Computed properties of ZrMo3N2 (Amm2)

ZrMo3N2 was built from Zr2N (Pnnm; itself a constructed crystal) by replacing 75% of the Zr by Ti in an ordered pattern, then replacing Ti by Mo.

We optimised the atoms and lattice with plane-wave r2SCAN in our DFT code, keeping the symmetry. We then ran RPA@r2SCAN (VASP) on the result. For comparison we relaxed it with the hybrid HSE06 (our DFT code) and PBEsol (our DFT code).

Computing times, on virtual CPUs of a shared AMD EPYC server
Method | k-points | One run
r2SCAN (our DFT code) | 8×8×13 | 85 s on 1 CPU
PBEsol (our DFT code) | 8×8×13 | 48 s on 1 CPU
r2SCAN+D3(BJ) (our DFT code) | 8×8×13 | 41 s on 1 CPU
mBEEF (VASP) | 8×8×13 | not given
HISS (our DFT code) | 7×7×11 | 68 s on 4 CPUs
HSE06 (our DFT code) | 7×7×11 | 68 s on 4 CPUs
RPA@r2SCAN (VASP) | n/a | not given
One run is the wall time to compute the 6-atom cell from scratch, at fixed geometry with those k-points, plus any analysis of its bands, orbitals and charges, which differs between methods. The RPA's time for a cell covers about twenty starts of its program, on the primitive cell and several k-meshes, which count as one run.

The RPA's numerical error is about 5 meV per atom in a crystal with a clear gap and 15 in one without, or at times three times that, so it doesn't resolve smaller differences. HSE06 tends to make a metal's bands too wide and its moments too large, so a GGA is often nearer to measurement. The density of states is a broadened average over interpolated bands, and can be 20% or more from the value at the Fermi level itself.

Formation energy (eV/atom): r2SCAN gives −0.562, HSE06 gives −0.501, PBEsol gives −0.631, RPA@r2SCAN gives −0.492
Volume per atom (Å³): r2SCAN gives 13.15, HSE06 gives 12.90, PBEsol gives 12.89
Density of states at E_F (states/eV per atom): r2SCAN gives 0.59, HSE06 gives 0.34, PBEsol gives 0.66
Highest phonon at Γ (cm⁻¹): r2SCAN gives 676, HSE06 gives 705, PBEsol gives 688

It has no band gap in r2SCAN, and the states at the Fermi level are mainly Mo d. It has none in HISS or HSE06 either.

At 0 K, PBEsol finds it unstable, with imaginary vibration at the zone centre (down to 45i cm⁻¹).

{"space_group": "Amm2 (No. 38)", "abc_angstrom": [3.054, 7.019, 7.361], "angles": [90, 90, 90], "sites": [["N", "2a", 0, 0, 0.9851], ["N", "2b", 0.5, 0, 0.5166], ["Mo", "4d", 0, 0.2106, 0.4983], ["Mo", "2b", 0.5, 0, 0.7865], ["Zr", "2b", 0.5, 0, 0.2151]]}